Relaxed structures from a DFT study of a regular Si-Si bond near the interface of SiO2 on Si(001) (model 3)

They can include metastable forms and reference structures, such as a clean host or a free molecule. Learned potentials proposed many of the starting structures, and made any amorphous part.

A reaction's end (H8O70Si133), relaxed in r2SCAN:
211
Lattice="10.8886 0 0 0 10.8886 0 0.5359 0.1607 30.0152" pbc="T T T"
O 2.829 8.186 0.131
O 8.34 2.699 0.23
Si 4.42 4.104 0.623
Si 1.671 7.097 0.583
Si 3.951 9.308 0.602
Si 1.299 1.296 0.701
Si 7.471 7.374 0.75
Si 9.16 9.095 0.728
Si 7.268 1.558 0.758
Si 9.451 3.772 0.818
Si 2.835 5.408 1.83
Si 2.851 0.035 1.939
Si 5.596 8.207 1.924
Si 5.7 2.77 2.043
Si 8.343 5.518 1.952
Si 0.112 8.205 1.952
Si 8.322 10.841 2.081
Si 0.063 2.622 2.167
Si 4.242 6.758 3.243
Si 4.247 1.383 3.307
Si 1.509 4.088 3.31
Si 1.484 9.567 3.321
Si 7.009 4.161 3.385
Si 9.735 6.788 3.361
Si 6.861 9.562 3.392
Si 9.653 1.261 3.504
Si 2.876 8.153 4.614
Si 5.551 0.04 4.746
Si 2.879 2.737 4.676
Si 8.317 2.734 4.745
Si 0.183 5.434 4.724
Si 5.581 5.467 4.704
Si 8.301 8.166 4.675
Si 0.177 10.843 4.795
Si 1.543 6.818 6.047
Si 4.197 9.515 6.044
Si 1.529 1.373 6.076
Si 6.936 1.39 6.093
Si 4.234 4.093 6.059
Si 9.703 4.073 6.086
Si 6.953 6.819 6.066
Si 9.665 9.492 6.088
Si 0.165 2.715 7.449
Si 5.586 2.748 7.44
Si 8.318 5.438 7.417
Si 2.887 5.462 7.425
Si 0.152 8.138 7.425
Si 5.583 8.184 7.418
Si 2.863 10.88 7.425
Si 8.324 10.9 7.42
Si 4.23 1.365 8.766
Si 9.668 1.369 8.814
Si 1.532 4.086 8.782
Si 6.961 4.096 8.805
Si 4.241 6.821 8.807
Si 9.694 6.769 8.786
Si 1.49 9.524 8.785
Si 6.966 9.537 8.768
Si 2.896 2.733 10.138
Si 8.309 8.131 10.108
Si 5.626 10.932 10.1
Si 8.313 2.745 10.19
Si 11.049 5.406 10.153
Si 5.609 5.456 10.167
Si 2.859 8.186 10.157
Si 11.021 10.873 10.155
Si 4.282 9.584 11.438
Si 1.516 1.375 11.467
Si 6.91 1.401 11.539
Si 4.261 4.081 11.527
Si 1.516 6.765 11.504
Si 6.983 6.796 11.539
Si 9.631 9.487 11.476
Si 9.694 4.089 11.571
Si 2.983 0.106 12.78
Si 10.978 8.093 12.813
Si 5.594 8.207 12.807
Si 8.22 10.822 12.807
Si 11.055 2.674 12.881
Si 2.909 5.431 12.882
Si 5.6 2.787 12.979
Si 8.336 5.456 12.968
Si 1.66 9.445 13.869
Si 9.622 1.226 14.111
Si 1.532 4.071 14.234
Si 4.321 6.833 14.19
Si 4.181 1.468 14.343
Si 6.849 9.547 14.257
Si 7.014 4.1 14.406
Si 9.634 6.861 14.377
Si 0.312 10.727 15.177
Si 2.824 8.139 15.426
Si 8.37 2.526 15.625
Si 11.03 5.368 15.607
Si 5.467 10.904 15.632
Si 5.787 5.732 15.687
Si 8.227 8.316 15.711
Si 3.039 3.031 15.764
O 1.147 0.915 16.048
H 0.288 8.59 16.006
O 10.925 9.474 16.306
Si 10.092 3.583 16.823
H 9.793 0.293 16.855
Si 4.158 4.714 16.915
Si 1.692 6.609 16.857
Si 3.931 9.589 16.853
Si 7.05 1.085 17.009
Si 0.859 1.981 17.247
Si 9.164 9.871 17.2
O 2.353 2.632 17.257
Si 6.886 7.16 17.272
O 2.94 5.712 17.424
H 2.982 10.492 17.558
O 7.8 10.703 17.713
O 0.913 7.368 18.082
O 6.493 2.083 18.169
H 9.696 3.961 18.195
O 4.874 4.164 18.27
Si 5.283 8.514 18.391
O 9.673 9.018 18.522
O 0.453 1.181 18.59
Si 6.175 3.471 18.922
O 7.469 4.463 18.917
O 9.537 6.385 18.967
Si 10.505 7.699 19.003
Si 7.945 6.019 19.136
O 5.777 9.822 19.257
O 4.699 7.478 19.538
Si 10.952 1.156 20.155
O 9.345 1.049 20.436
O 5.779 3.121 20.433
O 11.049 8.053 20.489
O 7.695 6.329 20.727
O 0.617 2.529 20.774
Si 5.6 10.347 20.774
O 0.731 10.697 20.774
O 4.658 0.758 20.896
O 3.212 2.897 21.092
Si 4.52 7.612 21.15
Si 4.69 2.319 21.312
O 7.054 10.757 21.321
Si 10.963 9.368 21.438
O 1.55 4.902 21.454
O 2.997 7.203 21.505
Si 8.598 0.175 21.599
Si 1.739 3.285 21.643
O 4.892 9.132 21.594
O 9.393 9.66 21.731
O 5.481 6.608 21.969
Si 6.992 6.088 22.172
Si 2.313 6.009 22.353
O 7.012 4.528 22.633
O 5.211 2.522 22.833
O 0.843 9.095 22.825
O 8.7 0.982 22.991
O 3.48 5.189 23.123
O 1.49 2.792 23.158
O 7.667 6.955 23.365
O 1.355 6.62 23.496
Si 6.234 3.5 23.627
H 1.982 3.2 23.879
Si 0.668 7.993 23.991
O 10.007 7.687 24.216
Si 8.112 1.199 24.473
O 7.237 2.562 24.476
O 5.389 4.394 24.682
Si 3.946 5.108 24.658
Si 8.569 7.189 24.689
O 7.217 10.787 24.899
O 2.795 4.18 25.336
O 4.045 6.577 25.312
O 1.307 8.532 25.357
O 9.37 1.411 25.47
O 8.705 5.784 25.501
O 7.976 8.348 25.664
O 5.46 8.822 25.71
H 2.797 10.54 25.776
Si 6.909 9.545 25.905
O 0.781 2.68 26.162
Si 4.562 7.654 26.408
Si 2.143 9.403 26.433
Si 10.174 2.213 26.614
Si 2.061 3.547 26.626
O 9.358 3.579 26.956
Si 8.975 5.159 26.971
O 3.275 8.398 27.056
O 3.131 2.584 27.356
O 5.297 4.134 27.416
O 6.961 10.172 27.405
O 5.422 6.815 27.509
O 1.662 4.771 27.593
O 1.139 9.968 27.571
O 5.401 1.429 27.725
O 10.199 5.999 27.659
O 10.351 1.169 27.848
O 7.619 5.332 27.829
Si 4.59 2.795 28.014
Si 6.034 5.427 28.087
Si 6.179 0.213 28.475
Si 0.59 5.518 28.539
Si 11.035 10.766 28.566
O 9.934 9.73 29.166
O 1.376 6.727 29.273
H 7.723 7.293 29.331
O 5.121 10.168 29.275
O 7.232 0.908 29.476
O 4.449 3.084 29.604
O 10.922 4.441 29.599
H 2.356 2.397 29.722
O 5.77 5.351 29.693
O 0.942 0.358 29.885

A reaction's end (H8O70Si133), relaxed in r2SCAN:
211
Lattice="10.8886 0 0 0 10.8886 0 0.5359 0.1607 30.0152" pbc="T T T"
O 2.807 8.181 0.143
O 8.311 2.695 0.238
Si 4.393 4.096 0.624
Si 1.652 7.09 0.598
Si 3.928 9.303 0.616
Si 1.275 1.276 0.705
Si 9.13 9.086 0.737
Si 7.242 1.551 0.765
Si 9.423 3.766 0.827
Si 7.443 7.366 0.761
Si 2.814 5.401 1.839
Si 5.57 8.199 1.936
Si 2.823 0.024 1.956
Si 5.666 2.756 2.046
Si 8.313 5.508 1.962
Si 0.083 8.195 1.959
Si 8.293 10.833 2.088
Si 0.039 2.612 2.166
Si 4.219 1.373 3.32
Si 1.483 4.078 3.314
Si 4.214 6.752 3.255
Si 1.448 9.557 3.334
Si 6.973 4.151 3.39
Si 9.707 6.779 3.369
Si 6.834 9.555 3.402
Si 9.625 1.256 3.507
Si 2.844 8.142 4.627
Si 2.849 2.727 4.684
Si 8.285 2.726 4.749
Si 0.156 5.423 4.73
Si 5.549 5.457 4.715
Si 8.272 8.156 4.683
Si 5.524 0.03 4.758
Si 0.138 10.836 4.806
Si 1.495 1.364 6.082
Si 6.908 1.381 6.103
Si 4.201 4.083 6.069
Si 9.673 4.064 6.09
Si 1.512 6.805 6.059
Si 6.921 6.812 6.074
Si 4.165 9.506 6.054
Si 9.623 9.485 6.101
Si 5.554 2.737 7.448
Si 2.854 5.446 7.44
Si 8.289 5.43 7.42
Si 11.01 8.136 7.429
Si 5.549 8.173 7.427
Si 2.829 10.873 7.432
Si 8.277 10.886 7.444
Si 11.019 2.704 7.456
Si 9.643 1.348 8.822
Si 4.19 1.36 8.775
Si 1.496 4.068 8.798
Si 6.935 4.084 8.805
Si 4.212 6.808 8.816
Si 9.656 6.774 8.784
Si 1.462 9.514 8.794
Si 6.899 9.536 8.799
Si 11.014 5.414 10.144
Si 8.271 8.137 10.111
Si 5.535 10.918 10.146
Si 2.861 2.713 10.161
Si 8.28 2.72 10.183
Si 5.586 5.443 10.17
Si 2.829 8.172 10.165
Si 11.006 10.865 10.173
Si 1.506 1.344 11.514
Si 6.865 1.387 11.535
Si 4.234 4.074 11.529
Si 9.666 4.08 11.535
Si 1.488 6.759 11.505
Si 6.951 6.799 11.534
Si 9.606 9.481 11.479
Si 4.18 9.572 11.515
Si 10.936 8.068 12.813
Si 5.564 8.206 12.814
Si 8.199 10.83 12.796
Si 11.052 2.711 12.853
Si 2.895 5.437 12.88
Si 8.313 5.433 12.923
Si 2.842 10.909 12.94
Si 5.557 2.765 12.979
Si 9.579 1.317 14.042
Si 1.409 9.415 14.101
Si 1.554 4.054 14.232
Si 4.265 6.868 14.201
Si 6.876 9.512 14.248
Si 9.655 6.774 14.331
Si 4.199 1.399 14.369
Si 6.957 4.143 14.354
Si 10.871 10.759 15.336
Si 8.367 2.648 15.54
Si 2.775 8.143 15.498
Si 11.094 5.383 15.611
Si 8.245 8.172 15.634
Si 3.051 2.966 15.745
Si 5.759 5.757 15.66
Si 5.569 10.887 15.671
O 1.062 0.871 16.063
Si 10.103 3.624 16.783
Si 3.951 9.617 16.836
Si 7.26 1.114 16.943
Si 4.226 4.607 16.876
Si 1.791 6.544 16.924
Si 9.416 9.745 16.85
Si 0.824 1.991 17.209
O 2.34 2.585 17.232
Si 6.894 7.137 17.27
O 3.021 5.588 17.435
O 8.331 10.846 17.465
H 3.045 10.552 17.558
O 10.098 8.994 18.138
O 6.766 1.97 18.245
O 5.003 3.957 18.154
H 9.724 3.976 18.163
O 1.119 7.185 18.266
Si 5.327 8.574 18.348
O 11.206 1.192 18.526
O 7.558 4.462 18.812
Si 6.333 3.401 18.879
O 9.589 6.419 18.904
Si 10.624 7.676 18.936
Si 8.004 6.028 19.131
O 5.783 9.969 19.137
H 7.947 9.312 19.372
O 4.769 7.557 19.518
O 7.881 8.488 19.871
Si 10.972 1.276 20.116
O 5.91 3.136 20.41
O 10.967 8.181 20.447
O 9.388 1.256 20.514
O 0.753 2.648 20.601
H 8.36 8.661 20.696
Si 5.641 10.455 20.68
O 4.655 0.831 20.834
O 7.83 6.077 20.765
O 0.735 10.814 20.754
O 3.32 3.05 21.021
Si 4.636 7.689 21.13
O 7.088 10.941 21.207
Si 4.76 2.389 21.263
O 1.633 5.026 21.378
Si 10.96 9.487 21.403
Si 1.827 3.406 21.534
O 3.108 7.316 21.519
O 5.026 9.216 21.536
Si 8.601 0.363 21.619
O 9.388 9.824 21.72
O 5.596 6.666 21.923
Si 7.066 6.047 22.183
Si 2.376 6.116 22.316
O 5.229 2.533 22.809
O 7 4.533 22.76
O 0.816 9.184 22.79
O 8.638 1.088 23.045
O 1.518 2.867 23.023
O 3.503 5.272 23.118
O 7.776 6.965 23.325
O 1.375 6.719 23.426
Si 6.184 3.494 23.695
H 1.937 3.276 23.789
Si 0.697 8.079 23.964
O 10.053 7.759 24.279
Si 8.051 1.216 24.54
O 7.145 2.553 24.593
O 5.293 4.358 24.732
Si 3.886 5.129 24.67
Si 8.611 7.208 24.691
O 7.188 10.768 24.903
O 2.689 4.219 25.291
O 1.398 8.636 25.289
O 3.998 6.578 25.36
O 9.315 1.405 25.53
O 8.741 5.798 25.496
O 7.955 8.339 25.659
O 5.437 8.805 25.724
Si 6.884 9.529 25.916
H 2.847 10.621 25.894
O 0.748 2.663 26.159
Si 4.532 7.656 26.446
Si 2.159 9.454 26.457
Si 10.146 2.217 26.649
Si 2.022 3.551 26.604
O 9.348 3.596 26.977
Si 8.972 5.178 26.977
O 3.256 8.418 27.092
O 3.13 2.607 27.299
O 5.304 4.133 27.426
O 6.933 10.166 27.412
O 5.391 6.818 27.545
O 1.628 4.754 27.598
O 1.089 9.965 27.561
O 5.37 1.424 27.734
O 10.188 6.016 27.675
O 7.605 5.364 27.812
O 10.336 1.183 27.889
Si 4.569 2.802 28.004
Si 6.025 5.43 28.102
Si 6.15 0.209 28.483
Si 0.573 5.513 28.553
Si 11.006 10.757 28.582
O 9.899 9.723 29.172
O 1.372 6.714 29.281
H 7.693 7.292 29.342
O 5.096 10.165 29.287
O 7.21 0.906 29.476
O 4.397 3.098 29.59
O 10.892 4.44 29.607
H 2.325 2.359 29.704
O 5.773 5.334 29.708
O 0.927 0.32 29.903

A reaction's end (H8O70Si133), relaxed in r2SCAN:
211
Lattice="10.8886 0 0 0 10.8886 0 0.5359 0.1607 30.0152" pbc="T T T"
O 2.817 8.223 0.129
O 8.326 2.737 0.236
Si 4.424 4.129 0.637
Si 1.659 7.135 0.584
Si 3.938 9.346 0.601
Si 1.295 1.339 0.705
Si 9.156 9.133 0.733
Si 7.261 1.595 0.773
Si 9.435 3.813 0.819
Si 7.467 7.413 0.751
Si 2.828 5.441 1.822
Si 2.843 0.071 1.943
Si 5.589 8.246 1.918
Si 8.335 5.557 1.956
Si 0.107 8.243 1.958
Si 5.698 2.802 2.062
Si 8.32 10.877 2.086
Si 0.055 2.667 2.162
Si 4.236 6.795 3.234
Si 4.242 1.412 3.313
Si 1.506 4.125 3.306
Si 1.478 9.604 3.325
Si 7.006 4.2 3.391
Si 9.732 6.823 3.362
Si 6.856 9.596 3.39
Si 9.651 1.304 3.501
Si 2.874 8.187 4.611
Si 5.551 0.072 4.748
Si 2.875 2.771 4.67
Si 8.317 2.773 4.744
Si 0.183 5.469 4.722
Si 5.574 5.506 4.699
Si 8.297 8.201 4.673
Si 0.172 10.887 4.791
Si 4.231 4.126 6.048
Si 1.544 6.851 6.044
Si 4.197 9.545 6.043
Si 1.528 1.41 6.071
Si 6.94 1.425 6.088
Si 9.704 4.109 6.083
Si 6.947 6.854 6.06
Si 9.659 9.535 6.079
Si 8.321 0.046 7.422
Si 0.166 2.749 7.444
Si 5.587 2.783 7.426
Si 2.889 5.489 7.418
Si 8.318 5.476 7.405
Si 0.155 8.187 7.407
Si 5.582 8.215 7.417
Si 2.862 10.915 7.416
Si 4.232 1.4 8.75
Si 9.684 1.393 8.81
Si 1.531 4.119 8.776
Si 6.965 4.125 8.787
Si 4.243 6.843 8.801
Si 9.685 6.832 8.758
Si 1.499 9.554 8.779
Si 6.954 9.576 8.768
Si 5.597 0.066 10.1
Si 2.9 2.756 10.125
Si 11.049 5.481 10.106
Si 8.311 8.185 10.104
Si 8.317 2.768 10.163
Si 5.624 5.487 10.157
Si 2.863 8.206 10.151
Si 11.04 10.897 10.16
Si 1.558 1.378 11.474
Si 6.919 1.407 11.506
Si 4.263 4.112 11.499
Si 9.694 4.164 11.486
Si 1.499 6.814 11.501
Si 6.988 6.846 11.526
Si 9.649 9.517 11.487
Si 4.268 9.59 11.456
Si 11.089 2.786 12.755
Si 2.919 5.481 12.842
Si 5.612 8.245 12.827
Si 2.953 10.936 12.847
Si 8.248 10.868 12.806
Si 5.605 2.791 12.919
Si 8.365 5.512 12.917
Si 10.979 8.129 12.857
Si 9.641 1.433 13.967
Si 1.562 9.488 14.05
Si 1.567 4.085 14.161
Si 4.269 6.9 14.183
Si 4.281 1.395 14.298
Si 6.987 4.176 14.279
Si 6.929 9.537 14.286
Si 9.665 6.841 14.403
Si 10.85 10.73 15.126
H 9.83 9.677 15.374
Si 8.377 2.699 15.474
Si 2.785 8.147 15.526
Si 2.992 2.858 15.615
Si 11.105 5.363 15.583
Si 5.696 5.671 15.588
Si 5.612 10.906 15.687
Si 8.166 8.163 15.772
O 0.427 0.391 16.58
Si 10.101 3.603 16.751
Si 4.191 4.468 16.775
Si 3.95 9.655 16.84
Si 7.339 1.163 16.907
O 2.208 2.206 16.922
Si 1.803 6.468 16.917
Si 0.665 1.833 17.265
Si 6.728 7.027 17.252
O 8.528 0.112 17.37
O 3.027 5.474 17.357
H 3.029 10.602 17.521
Si 8.899 9.415 17.584
O 5.013 3.856 18.041
O 10.403 8.878 17.951
H 9.675 4.003 18.105
O 6.842 1.962 18.244
O 1.169 6.942 18.339
Si 5.181 8.476 18.375
O 0.452 1.556 18.825
O 9.514 6.431 18.833
Si 6.302 3.356 18.872
O 7.508 4.446 18.931
Si 10.687 7.574 18.911
O 8.199 8.998 19.011
Si 7.939 6.031 19.097
H 7.369 9.456 19.227
O 5.754 9.79 19.266
O 4.561 7.488 19.53
Si 10.888 1.202 20.309
O 5.757 3.074 20.355
O 10.96 8.046 20.432
O 9.271 1.031 20.493
O 7.72 6.339 20.695
O 0.654 10.66 20.727
Si 5.527 10.329 20.799
O 4.617 0.755 20.897
O 3.171 2.894 21.062
Si 4.44 7.591 21.149
O 0.518 2.429 21.195
Si 4.663 2.332 21.276
O 6.997 10.69 21.344
Si 10.904 9.334 21.407
O 2.937 7.149 21.532
Si 8.542 0.132 21.642
O 1.495 4.828 21.634
O 4.783 9.124 21.586
Si 1.765 3.221 21.821
O 9.354 9.632 21.784
O 5.477 6.624 21.911
Si 6.994 6.112 22.129
Si 2.286 5.981 22.441
O 7.002 4.552 22.595
O 5.199 2.569 22.79
O 0.833 9.044 22.764
O 8.648 0.949 23.02
O 3.506 5.211 23.172
O 1.784 2.706 23.346
O 7.654 6.977 23.337
Si 6.23 3.529 23.598
O 1.363 6.625 23.593
H 2.282 3.187 24.014
Si 0.652 8.019 23.996
O 9.99 7.718 24.221
Si 8.089 1.224 24.498
O 7.225 2.59 24.453
O 5.418 4.415 24.686
Si 3.983 5.139 24.703
Si 8.544 7.217 24.67
O 7.183 10.833 24.953
O 4.085 6.612 25.336
O 1.281 8.633 25.333
O 2.841 4.22 25.402
O 9.363 1.458 25.471
O 8.68 5.814 25.487
O 7.94 8.372 25.644
O 5.432 8.876 25.766
H 2.822 10.585 25.812
Si 6.893 9.575 25.939
O 0.776 2.734 26.196
Si 4.545 7.694 26.449
Si 2.13 9.454 26.437
Si 10.163 2.259 26.622
Si 2.064 3.583 26.667
O 9.335 3.619 26.954
Si 8.96 5.2 26.96
O 3.228 8.411 27.061
O 3.126 2.606 27.392
O 5.284 4.176 27.429
O 6.976 10.188 27.444
O 1.669 4.812 27.626
O 10.196 6.036 27.633
O 5.397 6.86 27.56
O 1.123 10.02 27.572
O 5.416 1.465 27.718
O 7.608 5.385 27.823
O 10.328 1.211 27.855
Si 4.595 2.823 28.026
Si 6.027 5.466 28.106
Si 6.176 0.246 28.486
Si 0.573 5.564 28.54
Si 11.022 10.812 28.571
O 9.928 9.771 29.172
O 1.346 6.778 29.279
H 7.726 7.33 29.331
O 5.098 10.211 29.271
O 7.217 0.941 29.498
O 4.47 3.1 29.618
O 10.889 4.488 29.591
H 2.361 2.444 29.735
O 5.785 5.371 29.713
O 0.935 0.409 29.884

A reaction's end (H8O70Si133), relaxed in HSE06:
211
Lattice="10.8886 0 0 0 10.8886 0 0.5359 0.1607 30.0152" pbc="T T T"
O 2.817 8.175 0.175
O 8.311 2.697 0.274
Si 4.403 4.104 0.638
Si 1.663 7.084 0.625
Si 3.934 9.297 0.645
Si 1.284 1.267 0.725
Si 7.244 1.551 0.789
Si 7.457 7.367 0.799
Si 9.145 9.09 0.763
Si 9.425 3.764 0.858
Si 2.829 5.403 1.865
Si 2.821 0.012 1.982
Si 8.319 5.505 1.995
Si 0.091 8.19 1.981
Si 5.578 8.197 1.962
Si 5.665 2.755 2.063
Si 8.298 10.833 2.108
Si 0.046 2.604 2.184
Si 4.219 1.37 3.335
Si 1.491 4.075 3.327
Si 4.222 6.752 3.278
Si 6.972 4.148 3.409
Si 9.714 6.777 3.39
Si 1.451 9.549 3.358
Si 6.84 9.555 3.42
Si 9.63 1.254 3.525
Si 2.849 8.139 4.643
Si 2.852 2.724 4.697
Si 0.164 5.419 4.742
Si 5.553 5.455 4.731
Si 8.276 8.155 4.695
Si 5.527 0.03 4.769
Si 8.287 2.723 4.761
Si 0.14 10.833 4.82
Si 1.498 1.363 6.091
Si 6.91 1.38 6.111
Si 4.203 4.081 6.079
Si 9.676 4.062 6.096
Si 1.517 6.801 6.07
Si 6.926 6.811 6.083
Si 4.169 9.505 6.062
Si 9.624 9.483 6.111
Si 2.857 5.443 7.446
Si 8.293 5.428 7.422
Si 11.012 8.132 7.431
Si 5.551 8.172 7.431
Si 2.832 10.871 7.435
Si 8.279 10.884 7.448
Si 5.557 2.735 7.452
Si 11.021 2.702 7.459
Si 9.644 1.347 8.82
Si 4.192 1.359 8.774
Si 1.497 4.067 8.798
Si 6.937 4.082 8.803
Si 4.213 6.807 8.815
Si 9.659 6.773 8.782
Si 1.464 9.512 8.791
Si 6.901 9.536 8.799
Si 11.016 5.414 10.139
Si 8.273 8.135 10.103
Si 5.536 10.918 10.142
Si 2.863 2.712 10.153
Si 8.28 2.718 10.178
Si 5.588 5.442 10.162
Si 2.829 8.171 10.16
Si 11.006 10.863 10.165
Si 1.507 1.341 11.5
Si 6.864 1.386 11.529
Si 4.234 4.073 11.516
Si 9.664 4.081 11.522
Si 1.488 6.759 11.499
Si 6.952 6.799 11.521
Si 9.607 9.48 11.468
Si 4.178 9.572 11.503
Si 11.051 2.71 12.83
Si 10.936 8.071 12.802
Si 5.562 8.205 12.796
Si 8.2 10.825 12.782
Si 2.897 5.436 12.865
Si 8.31 5.433 12.904
Si 2.841 10.909 12.925
Si 5.553 2.764 12.965
Si 9.584 1.317 14.017
Si 1.41 9.419 14.088
Si 1.55 4.051 14.205
Si 4.266 6.867 14.182
Si 6.87 9.51 14.229
Si 6.952 4.147 14.331
Si 9.647 6.776 14.31
Si 4.193 1.397 14.352
Si 10.864 10.758 15.319
Si 8.365 2.648 15.501
Si 2.78 8.143 15.477
Si 11.092 5.384 15.573
Si 5.756 5.757 15.641
Si 8.225 8.162 15.614
Si 5.567 10.887 15.648
Si 3.037 2.964 15.722
O 1.037 0.855 16.081
Si 10.094 3.631 16.74
Si 4.216 4.605 16.845
Si 3.957 9.614 16.817
Si 9.398 9.737 16.814
Si 7.26 1.122 16.908
Si 1.786 6.541 16.888
Si 0.808 2.002 17.198
O 2.324 2.588 17.203
Si 6.885 7.131 17.262
O 3.013 5.585 17.398
O 8.324 10.849 17.422
H 3.047 10.549 17.53
O 5.002 3.961 18.117
H 9.691 4.003 18.107
O 10.081 8.982 18.096
O 6.772 1.99 18.201
O 1.102 7.179 18.221
Si 5.32 8.57 18.342
O 11.189 1.246 18.536
O 7.543 4.474 18.817
Si 6.324 3.405 18.853
O 9.583 6.42 18.897
Si 10.617 7.676 18.903
Si 8 6.035 19.134
O 5.777 9.961 19.132
H 7.918 9.275 19.322
O 4.759 7.561 19.513
O 7.874 8.468 19.842
Si 10.956 1.297 20.124
O 5.881 3.122 20.373
O 10.979 8.197 20.4
O 9.375 1.266 20.526
O 0.731 2.659 20.636
H 8.357 8.671 20.656
Si 5.632 10.45 20.672
O 0.72 10.826 20.737
O 4.643 0.822 20.82
O 7.84 6.075 20.771
O 3.302 3.036 21.025
Si 4.637 7.689 21.124
Si 4.745 2.379 21.242
O 7.078 10.936 21.2
O 1.633 5.023 21.405
Si 10.952 9.491 21.368
O 3.115 7.306 21.519
O 5.017 9.216 21.528
Si 8.591 0.349 21.61
Si 1.82 3.405 21.555
O 9.375 9.808 21.668
O 5.61 6.679 21.914
Si 7.071 6.049 22.184
Si 2.378 6.121 22.328
O 5.23 2.524 22.78
O 6.98 4.536 22.754
O 0.794 9.187 22.76
O 1.526 2.865 23.044
O 8.642 1.031 23.054
O 3.499 5.282 23.137
O 7.781 6.948 23.34
O 1.378 6.742 23.426
Si 6.175 3.481 23.676
H 1.931 3.283 23.808
Si 0.69 8.101 23.949
O 10.052 7.773 24.278
Si 8.053 1.207 24.541
O 7.147 2.541 24.555
O 5.276 4.315 24.726
Si 3.888 5.119 24.683
Si 8.617 7.214 24.699
O 7.187 10.775 24.938
O 2.68 4.232 25.312
O 1.394 8.682 25.26
O 4.035 6.562 25.37
O 9.316 1.426 25.523
O 8.767 5.816 25.517
O 7.955 8.347 25.66
O 5.441 8.802 25.756
Si 6.885 9.531 25.94
H 2.859 10.629 25.922
O 0.753 2.663 26.181
Si 4.534 7.647 26.459
Si 2.155 9.458 26.454
Si 2.023 3.555 26.623
Si 10.146 2.22 26.653
O 9.354 3.601 26.985
Si 8.983 5.184 26.992
O 3.239 8.399 27.074
O 3.142 2.62 27.31
O 5.327 4.128 27.442
O 6.926 10.166 27.437
O 1.624 4.743 27.627
O 5.381 6.812 27.568
O 1.082 9.955 27.559
O 10.196 6.01 27.706
O 5.367 1.424 27.771
O 7.611 5.378 27.815
O 10.328 1.168 27.878
Si 4.577 2.809 28.023
Si 6.034 5.431 28.116
Si 6.152 0.209 28.512
Si 0.577 5.506 28.584
Si 11.01 10.756 28.583
O 9.916 9.726 29.201
O 1.384 6.697 29.315
O 5.107 10.166 29.325
H 7.712 7.282 29.382
O 7.211 0.908 29.502
O 4.393 3.12 29.602
O 10.891 4.444 29.642
O 5.789 5.332 29.721
H 2.37 2.358 29.755
O 0.943 0.339 29.885
